Relaxed structures from a DFT study of the N-terminated rock-salt TiN(111) / bcc W(110) junction

They can include metastable forms and reference structures, such as a clean host or a free molecule. Learned potentials proposed many of the starting structures, and made any amorphous part.

The stack (N45Ti36W49), relaxed in r2SCAN under constraints:
130
Lattice="5.2193 0 0 -2.4902 13.4897 0 0 0 34" pbc="T T F"
N 2.629 1.488 6.5
N 0.033 2.986 6.5
N 2.656 4.485 6.5
N 0.059 5.984 6.5
N 2.682 7.483 6.5
N 0.086 8.982 6.5
N 2.709 10.481 6.5
N 0.113 11.98 6.5
N -2.484 13.478 6.5
Ti 4.368 1.489 7.718
Ti 1.772 2.988 7.718
Ti -0.824 4.487 7.718
Ti 1.799 5.985 7.718
Ti -0.798 7.484 7.718
Ti 1.825 8.983 7.718
Ti -0.771 10.482 7.718
Ti 1.852 11.981 7.718
Ti -0.745 13.48 7.718
N 0.888 1.49 8.937
N 3.511 2.989 8.937
N 0.915 4.488 8.937
N 3.538 5.987 8.937
N 0.941 7.486 8.937
N -1.655 8.984 8.937
N 0.968 10.483 8.937
N -1.629 11.982 8.937
N 0.994 13.481 8.937
Ti 2.627 1.491 10.155
Ti 0.031 2.99 10.155
Ti 2.654 4.489 10.155
Ti 0.057 5.988 10.155
Ti 2.68 7.487 10.155
Ti 0.084 8.986 10.155
Ti 2.707 10.484 10.155
Ti 0.11 11.983 10.155
Ti -2.486 13.482 10.155
N 4.362 1.495 11.369
N 1.772 2.994 11.373
N -0.819 4.492 11.375
N 1.807 5.989 11.373
N -0.794 7.488 11.366
N 1.822 8.989 11.359
N -0.78 10.488 11.357
N 1.839 11.986 11.358
N -0.756 13.485 11.362
Ti 3.467 -0.001 12.584
Ti 0.881 1.503 12.588
Ti 3.515 3.004 12.594
Ti 0.923 4.499 12.596
Ti 3.552 5.995 12.594
Ti 0.948 7.492 12.587
Ti 3.558 8.981 12.583
Ti 0.95 10.482 12.583
Ti -1.653 11.988 12.584
N 2.623 1.495 13.832
N 0.043 2.996 13.846
N 0.075 5.994 13.844
N 2.687 7.492 13.832
N 0.077 8.99 13.818
N 2.689 10.489 13.808
N 0.089 11.986 13.808
N 2.715 13.486 13.82
N 2.674 4.493 13.85
Ti 4.371 1.485 15.001
Ti 1.793 2.988 15.031
Ti -0.799 4.492 15.042
Ti 1.821 5.996 15.014
Ti -0.783 7.505 14.995
Ti 1.823 9.007 14.976
Ti -0.791 10.495 14.968
Ti 1.822 11.985 14.978
Ti -0.762 13.472 14.985
N 3.528 9.035 16.249
N 0.883 10.502 16.24
N -1.724 11.963 16.235
N 0.913 13.443 16.242
N 0.856 1.439 16.263
N 3.546 2.951 16.301
N 1.033 4.525 16.311
N 3.627 6.052 16.286
N 0.973 7.546 16.262
W 2.552 1.518 17.497
W 0.091 3.086 17.473
W 2.854 4.579 17.536
W 2.728 7.561 17.544
W 0.026 9.031 17.537
W 2.568 10.512 17.535
W -0.051 11.992 17.519
W 2.599 13.488 17.494
W 0.212 6.076 17.558
W 2.909 0.051 19.837
W -0.003 1.41 19.823
W -0.601 4.112 19.838
W 1.757 5.462 19.814
W -1.077 6.814 19.795
W 1.33 8.169 19.791
W -1.483 9.516 19.804
W 0.91 10.851 19.83
W -1.933 12.192 19.842
W 2.288 2.768 19.861
W 1.415 0.734 22.075
W 3.769 2.09 22.076
W 0.893 3.448 22.074
W 3.243 4.799 22.075
W 0.385 6.14 22.066
W 2.755 7.481 22.06
W -0.091 8.822 22.063
W 2.282 10.167 22.069
W -0.57 11.516 22.072
W 1.789 12.871 22.07
W 2.834 0.061 24.316
W -0.024 1.41 24.316
W 2.336 2.759 24.316
W -0.522 4.108 24.316
W 1.838 5.457 24.316
W -1.02 6.806 24.316
W 1.34 8.155 24.316
W -1.518 9.504 24.316
W 0.842 10.853 24.316
W -2.017 12.202 24.316
W 1.405 0.736 26.565
W 3.766 2.085 26.565
W 0.907 3.434 26.565
W 3.268 4.783 26.565
W 0.409 6.131 26.565
W 2.769 7.48 26.565
W -0.089 8.829 26.565
W 2.271 10.178 26.565
W -0.587 11.527 26.565
W 1.773 12.876 26.565

The stack (N45Ti36W49), relaxed in r2SCAN under constraints:
130
Lattice="5.2193 0 0 -2.4902 13.4897 0 0 0 34" pbc="T T F"
N 2.629 1.488 6.5
N 0.033 2.986 6.5
N 2.656 4.485 6.5
N 0.059 5.984 6.5
N 2.682 7.483 6.5
N 0.086 8.982 6.5
N 2.709 10.481 6.5
N 0.113 11.98 6.5
N -2.484 13.478 6.5
Ti 4.368 1.489 7.718
Ti 1.772 2.988 7.718
Ti -0.824 4.487 7.718
Ti 1.799 5.985 7.718
Ti -0.798 7.484 7.718
Ti 1.825 8.983 7.718
Ti -0.771 10.482 7.718
Ti 1.852 11.981 7.718
Ti -0.745 13.48 7.718
N 0.888 1.49 8.937
N 3.511 2.989 8.937
N 0.915 4.488 8.937
N 3.538 5.987 8.937
N 0.941 7.486 8.937
N -1.655 8.984 8.937
N 0.968 10.483 8.937
N -1.629 11.982 8.937
N 0.994 13.481 8.937
Ti 2.627 1.491 10.155
Ti 0.031 2.99 10.155
Ti 2.654 4.489 10.155
Ti 0.057 5.988 10.155
Ti 2.68 7.487 10.155
Ti 0.084 8.986 10.155
Ti 2.707 10.484 10.155
Ti 0.11 11.983 10.155
Ti -2.486 13.482 10.155
N 4.363 1.495 11.371
N 1.763 2.992 11.372
N 4.386 4.487 11.373
N 1.791 5.983 11.373
N -0.8 7.481 11.371
N 1.827 8.981 11.369
N -0.767 10.483 11.367
N 1.854 11.984 11.367
N -0.746 13.485 11.369
Ti 0.878 1.492 12.614
Ti 3.495 2.992 12.622
Ti 0.898 4.486 12.625
Ti 3.527 5.985 12.622
Ti 0.941 7.485 12.616
Ti -1.648 8.983 12.61
Ti 0.978 10.484 12.607
Ti -1.622 11.984 12.607
Ti 0.993 13.482 12.609
N 2.615 1.494 13.823
N 0.006 2.992 13.832
N 2.628 4.489 13.841
N 0.041 5.987 13.841
N 2.681 7.487 13.83
N 0.097 8.988 13.818
N 2.727 10.489 13.812
N 0.127 11.988 13.811
N -2.482 13.486 13.816
Ti 4.349 1.476 14.963
Ti 1.737 2.975 14.972
Ti 4.36 4.486 14.982
Ti 1.779 6.004 14.97
Ti -0.797 7.513 14.96
Ti 1.844 9.008 14.953
Ti -0.746 10.496 14.952
Ti 1.869 11.982 14.956
Ti -0.743 13.47 14.959
N 1.063 10.523 16.347
N 0.859 1.461 16.358
N 3.418 2.958 16.379
N 0.789 4.47 16.406
N 3.445 6.01 16.41
N 0.93 7.55 16.371
N -1.596 9.046 16.351
N -1.538 11.989 16.35
N 1.037 13.464 16.352
W 4.329 1.444 17.692
W 1.618 2.922 17.706
W 4.165 4.42 17.709
W 1.657 5.925 17.663
W -0.787 7.462 17.653
W 1.929 8.999 17.654
W -0.622 10.502 17.669
W 1.992 11.987 17.684
W -0.678 13.465 17.686
W 0.532 0.848 19.941
W 2.941 2.204 19.939
W 0.117 3.559 19.958
W 2.485 4.908 19.993
W -0.403 6.25 20.027
W 1.898 7.61 19.994
W -1.015 8.968 19.988
W 1.329 10.319 20.004
W -1.524 11.656 19.99
W 0.859 12.991 19.959
W 1.967 0.198 22.214
W 4.34 1.539 22.209
W 1.491 2.879 22.214
W 3.855 4.22 22.225
W 0.991 5.57 22.229
W 3.338 6.929 22.234
W 0.47 8.286 22.237
W 2.825 9.637 22.228
W -0.039 10.992 22.226
W 2.325 12.343 22.223
W 0.543 0.865 24.472
W 2.903 2.214 24.472
W 0.045 3.563 24.472
W 2.405 4.912 24.472
W -0.453 6.261 24.472
W 1.907 7.61 24.472
W -0.951 8.959 24.472
W 1.409 10.308 24.472
W -1.449 11.657 24.472
W 0.911 13.006 24.472
W 1.972 0.191 26.721
W 4.333 1.54 26.721
W 1.474 2.889 26.721
W 3.835 4.238 26.721
W 0.976 5.586 26.721
W 3.337 6.935 26.721
W 0.478 8.284 26.721
W 2.839 9.633 26.721
W -0.02 10.982 26.721
W 2.341 12.331 26.721

The stack (N45Ti36W48), relaxed in r2SCAN under constraints:
129
Lattice="5.2193 0 0 -2.4902 13.4897 0 0 0 34" pbc="T T F"
N 2.629 1.488 6.5
N 0.033 2.986 6.5
N 2.656 4.485 6.5
N 0.059 5.984 6.5
N 2.682 7.483 6.5
N 0.086 8.982 6.5
N 2.709 10.481 6.5
N 0.113 11.98 6.5
N -2.484 13.478 6.5
Ti 4.368 1.489 7.718
Ti 1.772 2.988 7.718
Ti -0.824 4.487 7.718
Ti 1.799 5.985 7.718
Ti -0.798 7.484 7.718
Ti 1.825 8.983 7.718
Ti -0.771 10.482 7.718
Ti 1.852 11.981 7.718
Ti -0.745 13.48 7.718
N 0.888 1.49 8.937
N 3.511 2.989 8.937
N 0.915 4.488 8.937
N 3.538 5.987 8.937
N 0.941 7.486 8.937
N -1.655 8.984 8.937
N 0.968 10.483 8.937
N -1.629 11.982 8.937
N 0.994 13.481 8.937
Ti 2.627 1.491 10.155
Ti 0.031 2.99 10.155
Ti 2.654 4.489 10.155
Ti 0.057 5.988 10.155
Ti 2.68 7.487 10.155
Ti 0.084 8.986 10.155
Ti 2.707 10.484 10.155
Ti 0.11 11.983 10.155
Ti -2.486 13.482 10.155
N -0.769 10.487 11.349
N 1.737 0.001 11.363
N 4.355 1.498 11.369
N 1.763 2.99 11.377
N 4.39 4.486 11.374
N 1.806 5.984 11.376
N -0.789 7.485 11.362
N 1.832 8.988 11.352
N 1.849 11.99 11.351
Ti 0.863 1.494 12.584
Ti 3.483 2.997 12.597
Ti 0.907 4.498 12.592
Ti 3.567 5.989 12.594
Ti 0.953 7.495 12.573
Ti -1.65 8.988 12.569
Ti 0.97 10.485 12.568
Ti -1.638 11.984 12.567
Ti 0.984 13.488 12.573
N 5.208 0.012 13.826
N 2.609 1.5 13.843
N 0.007 2.99 13.834
N 2.664 4.491 13.85
N 0.072 5.982 13.844
N 2.708 7.505 13.804
N 0.092 8.98 13.809
N 2.702 10.492 13.799
N 0.105 11.984 13.787
Ti -0.77 10.494 14.939
Ti 1.824 6.013 14.995
Ti -0.769 7.482 15.002
Ti 1.842 9.002 14.973
Ti 1.846 12.004 14.953
Ti -0.747 13.477 15.005
Ti 4.385 1.539 15.109
Ti 1.704 3.011 15.126
Ti -0.767 4.433 15.126
N 0.869 1.427 16.246
N 3.489 2.984 16.238
N 0.959 4.527 16.24
N 1.018 7.544 16.241
N -1.644 9.039 16.227
N 0.922 10.509 16.21
N -1.683 11.963 16.193
N 0.919 13.44 16.23
N 3.597 6.005 16.286
W 2.564 1.579 17.428
W 2.658 4.549 17.436
W 0.193 6.073 17.474
W 2.796 7.573 17.53
W 0.089 9.038 17.505
W 2.619 10.53 17.5
W -0.018 11.983 17.501
W 2.597 13.468 17.47
W 0.137 1.502 19.72
W -0.417 4.197 19.729
W 3.052 0.141 19.768
W 2.461 2.846 19.776
W 1.887 5.552 19.766
W -0.945 6.9 19.762
W 1.454 8.253 19.75
W -1.358 9.601 19.756
W 1.041 10.943 19.778
W -1.797 12.273 19.794
W 1.555 0.828 22.001
W 3.914 2.165 22.008
W 1.038 3.528 21.999
W 3.407 4.862 21.986
W 0.537 6.222 22.007
W 2.898 7.563 22.008
W 0.049 8.911 22.01
W 2.421 10.253 22.013
W -0.429 11.605 22.015
W 1.929 12.963 22.005
W 2.976 0.145 24.253
W 0.118 1.494 24.253
W 2.478 2.843 24.253
W -0.38 4.192 24.253
W 1.98 5.541 24.253
W -0.878 6.89 24.253
W 1.482 8.239 24.253
W -1.377 9.588 24.253
W 0.984 10.937 24.253
W -1.875 12.286 24.253
W 1.547 0.82 26.501
W 3.908 2.169 26.501
W 1.049 3.517 26.501
W 3.409 4.866 26.501
W 0.551 6.215 26.501
W 2.911 7.564 26.501
W 0.053 8.913 26.501
W 2.413 10.262 26.501
W -0.445 11.611 26.501
W 1.915 12.96 26.501

One of the parted halves (N45Ti36), relaxed in r2SCAN with the first 36 atoms held:
81
Lattice="5.2193 0 0 -2.4902 13.4897 0 0 0 34" pbc="T T F"
N 2.629 1.488 6.5
N 0.033 2.986 6.5
N 2.656 4.485 6.5
N 0.059 5.984 6.5
N 2.682 7.483 6.5
N 0.086 8.982 6.5
N 2.709 10.481 6.5
N 0.113 11.98 6.5
N -2.484 13.478 6.5
Ti 4.368 1.489 7.718
Ti 1.772 2.988 7.718
Ti -0.824 4.487 7.718
Ti 1.799 5.985 7.718
Ti -0.798 7.484 7.718
Ti 1.825 8.983 7.718
Ti -0.771 10.482 7.718
Ti 1.852 11.981 7.718
Ti -0.745 13.48 7.718
N 0.888 1.49 8.937
N 3.511 2.989 8.937
N 0.915 4.488 8.937
N 3.538 5.987 8.937
N 0.941 7.486 8.937
N -1.655 8.984 8.937
N 0.968 10.483 8.937
N -1.629 11.982 8.937
N 0.994 13.481 8.937
Ti 2.627 1.491 10.155
Ti 0.031 2.99 10.155
Ti 2.654 4.489 10.155
Ti 0.057 5.988 10.155
Ti 2.68 7.487 10.155
Ti 0.084 8.986 10.155
Ti 2.707 10.484 10.155
Ti 0.11 11.983 10.155
Ti -2.486 13.482 10.155
N 4.366 1.493 11.379
N 1.77 2.991 11.379
N -0.827 4.49 11.379
N 1.796 5.989 11.379
N -0.8 7.488 11.379
N 1.823 8.987 11.379
N -0.774 10.485 11.379
N 1.849 11.984 11.379
N -0.747 13.483 11.379
Ti 0.885 1.492 12.619
Ti 3.509 2.991 12.619
Ti 0.913 4.491 12.618
Ti 3.535 5.99 12.619
Ti 0.938 7.488 12.618
Ti -1.657 8.987 12.62
Ti 0.966 10.486 12.618
Ti -1.631 11.986 12.617
Ti 0.991 13.483 12.618
N 2.626 1.493 13.738
N 0.029 2.992 13.738
N 2.653 4.491 13.738
N 0.056 5.99 13.738
N 2.679 7.489 13.738
N 0.082 8.988 13.738
N 2.705 10.486 13.738
N 0.11 11.985 13.738
N -2.487 13.484 13.738
Ti 4.376 1.477 15.281
Ti 1.78 2.976 15.281
Ti -0.817 4.475 15.28
Ti 1.806 5.974 15.281
Ti -0.791 7.473 15.281
Ti 1.833 8.972 15.281
Ti -0.764 10.47 15.28
Ti 1.859 11.969 15.28
Ti -0.737 13.468 15.281
N 0.892 1.485 16.027
N 3.515 2.984 16.027
N 0.918 4.482 16.027
N 3.541 5.982 16.027
N 0.945 7.48 16.027
N -1.652 8.979 16.028
N 0.972 10.478 16.027
N -1.625 11.976 16.026
N 0.998 13.475 16.027

One of the parted halves (W50), relaxed in r2SCAN with the first 20 atoms held:
50
Lattice="5.2193 0 0 -2.4902 13.4897 0 0 0 34" pbc="T T F"
W 2.834 0.061 24.316
W -0.024 1.41 24.316
W 2.336 2.759 24.316
W -0.522 4.108 24.316
W 1.838 5.457 24.316
W -1.02 6.806 24.316
W 1.34 8.155 24.316
W -1.518 9.504 24.316
W 0.842 10.853 24.316
W -2.017 12.202 24.316
W 1.405 0.736 26.565
W 3.766 2.085 26.565
W 0.907 3.434 26.565
W 3.268 4.783 26.565
W 0.409 6.131 26.565
W 2.769 7.48 26.565
W -0.089 8.829 26.565
W 2.271 10.178 26.565
W -0.587 11.527 26.565
W 1.773 12.876 26.565
W 1.404 0.736 17.645
W 3.765 2.086 17.646
W 0.906 3.433 17.645
W 3.266 4.783 17.646
W 0.407 6.132 17.646
W 2.768 7.481 17.646
W -0.09 8.83 17.646
W 2.27 10.179 17.646
W -0.588 11.527 17.646
W 1.773 12.878 17.645
W 2.834 0.062 19.815
W -0.025 1.41 19.815
W 2.336 2.759 19.815
W -0.523 4.108 19.815
W 1.837 5.457 19.815
W -1.021 6.806 19.816
W 1.339 8.155 19.815
W -1.519 9.504 19.815
W 0.841 10.853 19.815
W -2.017 12.202 19.815
W 1.405 0.736 22.067
W 3.765 2.085 22.067
W 0.907 3.434 22.068
W 3.267 4.783 22.067
W 0.408 6.132 22.067
W 2.769 7.481 22.068
W -0.09 8.83 22.067
W 2.271 10.179 22.067
W -0.588 11.528 22.067
W 1.773 12.877 22.067
